Relaxed structures: HfSeS on antimonene

In the stack, the two sheets are strained by up to about 3% to share a cell.

The stack (Hf9S9Sb14Se9), relaxed in r2SCAN+rVV10:
41
Lattice="10.9208 0 0 5.4604 9.4577 0 0 0 22.1335" pbc="T T F"
Sb 10.919 0 7.01
Sb 3.902 1.356 7.008
Sb 7.798 2.701 7.006
Sb 11.7 4.054 7.011
Sb 4.684 5.402 7.008
Sb 8.583 6.755 7.01
Sb 12.48 8.108 7.01
Sb 6.24 0.903 8.627
Sb 10.134 2.252 8.621
Sb 3.121 3.604 8.625
Sb 7.024 4.951 8.624
Sb 10.922 6.307 8.627
Sb 14.821 7.651 8.618
Sb 7.803 9.011 8.613
S 3.952 2.268 12.115
S 7.591 2.273 12.111
S 11.234 2.271 12.122
S 5.766 5.424 12.117
S 9.408 5.423 12.115
S 13.051 5.425 12.114
S 7.589 8.574 12.13
S 11.231 8.576 12.114
S 14.871 8.581 12.124
Hf 0.311 0.17 13.529
Hf 3.95 0.17 13.53
Hf 7.591 0.172 13.529
Hf 2.132 3.322 13.53
Hf 5.771 3.322 13.529
Hf 9.41 3.322 13.53
Hf 3.951 6.476 13.531
Hf 7.589 6.475 13.53
Hf 11.23 6.476 13.53
Se 2.131 1.222 15.154
Se 5.771 1.221 15.154
Se 9.41 1.223 15.154
Se 3.949 4.373 15.153
Se 7.59 4.373 15.154
Se 11.231 4.374 15.152
Se 5.769 7.525 15.154
Se 9.412 7.525 15.153
Se 13.05 7.526 15.152
